Relaxed surfaces of TeTi8Ge16O47 (P1)

Miller indices refer to the conventional cell with roughly a = 10.1 Å, b = 8.9 Å, c = 11.2 Å, alpha = 90.0°, beta = 109.9°, gamma = 90.0°. A slab's termination, or an adsorbate's site, needn't be the most stable one. Unless it was free, the lattice is the bulk crystal's, which may come from another functional.

A (100) slab (32 Ge, 94 O, 2 Te and 16 Ti atoms), relaxed in r2SCAN with the first 84 atoms held:
144
Lattice="8.894 0 0 -0.0494 11.1801 0 0 0 33.5111" pbc="T T F"
O 3.762 2.189 11.827
O 5.037 4.923 11.924
O 3.795 7.715 11.88
O 2.315 4.455 12.017
O 2.19 9.883 11.999
O 4.946 10.527 11.966
O 0.158 0.51 12.21
O 8.501 8.866 12.196
O 6.429 1.59 12.303
O 8.507 3.358 12.262
O 0.273 6.049 12.303
O 6.486 7.084 12.286
Ge 0.639 10.136 12.784
Ge 8.069 1.795 12.872
Ge 0.796 4.469 12.934
Ge 8.121 7.306 12.858
Ge 3.372 2.287 13.547
Ge 3.625 7.639 13.641
Ge 5.095 4.895 13.695
Ge 5.124 10.363 13.74
O 1.738 2.891 13.957
O 3.905 6.043 14.244
O 4.898 8.687 14.219
O 4.573 3.343 14.261
O 2.035 8.014 14.268
O 6.7 10.757 14.391
O 6.635 5.182 14.463
O 8.279 1.755 14.635
O 8.233 7.364 14.632
O 0.419 10.083 14.559
O 0.413 4.682 14.69
Te 3.18 0.221 14.816
Ti 7.985 0.03 15.642
Ti 7.902 5.71 15.639
Ti 0.874 8.431 15.627
Ti 0.776 2.953 15.67
O 0.623 1.141 16.602
O 0.581 6.75 16.642
O 8.292 3.904 16.716
O 8.309 9.494 16.679
O 2.155 3.283 16.795
O 4.425 4.797 16.868
O 4.532 7.571 16.858
O 2.101 9.018 16.876
O 4.762 2.051 16.959
O 4.591 10.32 16.967
O 6.994 0.541 17.093
O 6.901 6.156 17.121
Ge 3.756 3.343 17.536
Ge 5.224 6.158 17.591
Ge 3.715 8.932 17.551
Ge 5.347 0.577 17.664
Ge 0.839 1.073 18.363
Ge 0.764 6.685 18.397
Ge 8.156 9.473 18.445
Ge 8.16 3.872 18.493
O 2.524 1.128 18.817
O 2.442 6.776 18.847
O -0.01 2.41 19.088
O 6.538 3.92 19.133
O 0.203 5.201 19.098
O 8.788 8.002 19.108
O 6.529 9.55 19.073
O 0.198 10.791 19.082
O 3.842 3.364 19.302
O 5.025 6.142 19.338
O 3.861 8.967 19.299
O 5.099 0.575 19.399
Ti 3.501 1.615 20.318
Ti 3.479 7.265 20.287
Ti 5.29 4.44 20.374
Ti 5.324 10.006 20.365
O 3.695 5.556 21.271
O 3.727 11.082 21.325
O 2.173 2.07 21.443
O 4.928 2.714 21.411
O 4.969 8.29 21.369
O 2.248 7.822 21.461
O 8.483 1.053 21.641
O 0.09 3.877 21.654
O 6.361 4.957 21.747
O 8.44 6.725 21.706
O 0.206 9.416 21.747
O 6.418 10.451 21.73
O 3.762 0.043 6.988
O 4.606 2.793 6.971
O 3.7 5.639 6.964
O 4.545 8.389 6.987
O 1.89 3.446 7.228
O 1.832 9.096 7.23
O 6.444 0.591 7.33
O 6.369 6.16 7.286
Ge 3.511 4.019 7.592
Ge 3.463 9.618 7.626
Ge 4.85 1.221 7.724
Ge 4.793 6.808 7.715
O 0.064 6.919 7.96
O 0.128 1.316 8.109
O 8.217 4.109 8.192
Ge 0.61 8.534 8.346
O 8.196 9.698 8.313
Ge 0.641 2.97 8.357
Ge 7.694 5.776 8.36
Ge 7.725 0.189 8.451
O 3.818 4.268 9.316
O 4.591 1.466 9.447
O 4.572 7.064 9.447
O 3.711 9.819 9.365
O 1.443 2.888 9.917
O 1.436 8.283 9.878
O 6.991 0.273 10.034
O 7.018 5.872 9.966
Ti 2.965 3.44 10.687
Ti 2.918 8.872 10.698
Ti 5.562 6.359 10.916
Ti 5.523 0.788 10.955
Ge 0.626 2.322 22.132
Ge 8.043 10.667 22.249
Ge 7.987 5.154 22.252
Ge 0.734 7.849 22.286
Ge 3.376 5.585 23.058
Ge 3.572 11.01 23.127
Ge 5.33 2.509 23.181
Ge 5.144 8.276 23.154
O 1.692 5.969 23.471
O 4.93 0.864 23.657
O 4.494 6.766 23.717
O 3.989 9.442 23.739
O 6.969 2.718 23.785
O 0.761 2.361 23.876
O 2.103 0.11 23.962
O 7.965 5.166 24.009
O 0.615 8.074 24.033
O 6.68 8.474 23.974
O 8.105 10.753 23.999
Te 3.758 3.723 24.714
Ti 8.4 3.122 24.956
Ti 0.401 6.018 24.964
Ti 0.588 0.311 25.057
Ti 8.173 8.771 25.075
O 0.561 4.48 25.848
O 8.596 1.683 26.006
O 8.325 7.218 26.005
O 0.282 10.037 26.071

A (110) slab (32 Ge, 94 O, 2 Te and 16 Ti atoms), relaxed in r2SCAN with the first 49 atoms held:
144
Lattice="11.1803 0 0 3.4065 13.0092 0 0 0 27.3319" pbc="T T F"
O 10.671 2.589 11.45
O 6.996 9.137 11.388
O 4.247 9.106 11.515
O 5.132 2.618 11.616
O 12.518 9.205 11.607
Ge 1.048 2.532 12.226
Ge 6.715 2.514 12.424
Ge 8.412 9.076 12.389
O 3.814 0.288 12.544
Ge 2.814 9.091 12.511
O 9.423 0.3 12.561
O 5.598 6.907 12.584
O 11.2 6.875 12.554
O 1.307 4.168 12.811
O 6.736 4.224 12.896
Ti 1.768 5.897 12.999
Ti 7.298 5.922 12.981
Ti 8.872 12.333 12.991
Ti 3.372 12.371 13.034
O 1.099 1.092 13.286
O 2.857 10.637 13.314
O 8.422 10.57 13.284
O 6.5 0.976 13.355
O 8.428 7.671 13.447
O 2.815 7.661 13.525
O 8.297 2.414 13.807
O 9.008 5.351 13.809
O 3.482 5.351 13.887
O 10.68 11.814 14.009
O 5.091 11.87 14.013
Ti 8.231 0.509 14.287
Ti 2.753 0.624 14.345
O 3.175 2.408 14.253
Ti 10.131 7.095 14.347
Ti 4.565 7.143 14.383
O 5.026 8.907 14.368
O 10.657 8.853 14.397
Ge 8.908 3.834 14.709
O 11.855 6.089 14.791
O 6.28 6.164 14.81
O 7.839 12.69 14.826
O 13.449 12.731 14.811
Ge 3.557 3.955 14.975
Ge 10.712 10.433 15.135
Ge 5.111 10.482 15.117
Te 10.974 2.774 15.435
O 5.155 3.705 15.587
O 6.584 10.431 16.026
O 12.177 10.495 16.064
O 12.69 12.326 7.343
O 10.836 5.765 7.446
O 5.492 5.946 7.416
O 11.677 9.137 7.377
O 7.364 12.423 7.381
O 4.995 2.799 7.65
O 6.617 9.333 7.696
O 10.445 2.659 7.758
Ti 11.63 7.36 8.037
Ge 12.366 10.691 8.045
Ti 10.186 0.799 8.114
Ti 4.805 0.949 8.099
Ti 6.341 7.489 8.108
Ge 5.228 4.426 8.331
Ge 7.112 10.925 8.327
Ge 10.752 4.273 8.423
O 2.116 6.731 8.385
O 7.926 6.778 8.535
O 0.613 0.146 8.575
O 6.375 0.212 8.594
Te 3.399 9.688 8.569
O 8.671 10.593 9.055
O 12.262 4.237 9.334
O 6.68 4.283 9.317
O 3.869 4.666 9.415
O 11.383 11.019 9.48
O 9.466 4.528 9.592
Ge 2.333 5.445 9.594
Ge 4.342 11.764 9.639
Ge 9.827 11.772 9.615
O 9.418 0.685 9.706
O 4.021 0.882 9.674
Ge 7.977 5.398 9.652
O 5.522 7.437 9.703
O 11.076 7.425 9.729
O 6.053 11.398 9.664
O 2.321 2.304 11.083
O 7.827 2.273 11.109
Ge 9.353 1.476 11.242
O 2.261 6.146 11.218
O 7.824 6.12 11.242
Ge 3.855 1.529 11.27
Ge 5.621 8.094 11.307
Ge 11.196 8.121 11.315
O 9.461 12.232 11.283
O 3.88 12.262 11.29
O 9.795 9.137 11.359
O 7.88 0.741 16.048
Ge 6.329 4.904 16.035
O 2.178 0.637 16.12
O 7.85 4.083 16.072
Ge 12.046 4.912 16.109
O 4.043 7.047 16.123
O 9.568 6.968 16.076
Ge 7.931 11.498 16.112
Ge 13.538 11.556 16.124
O 9.368 10.549 16.204
O 3.784 10.589 16.217
O 2.529 4.39 16.306
Ge 7.686 1.236 17.74
O 6.171 5.495 17.654
O 11.746 5.579 17.688
Ge 9.33 7.612 17.695
O 7.973 12.248 17.683
O 13.57 12.312 17.695
Ge 2.11 1.117 17.822
Ge 3.766 7.642 17.755
O 2.185 8.339 17.817
O 7.758 8.33 17.77
O 6.143 1.987 17.899
O 10.57 8.792 18.079
O 0.629 1.936 18.177
O 3.375 2.275 18.151
O 8.943 2.351 18.225
O 4.98 8.83 18.192
O 11.136 12.788 18.746
O 9.402 6.262 18.841
O 3.855 6.26 18.859
O 5.607 12.703 18.863
Ge 6.534 8.616 19.002
Ge 12.08 8.637 18.979
Ge 4.856 2.133 19.092
Ge 10.4 2.149 19.203
Ti 5.444 5.541 19.272
Ti 10.993 5.579 19.298
Ti 7.228 12.058 19.284
Ti 12.719 12.105 19.25
O 12.443 10.26 19.625
O 6.965 10.212 19.673
O 5.164 3.733 19.801
O 10.706 3.776 19.854
O 6.318 7.097 19.919
O 11.837 7.153 19.944
O 4.637 0.613 20.004
O 10.097 0.619 20.071
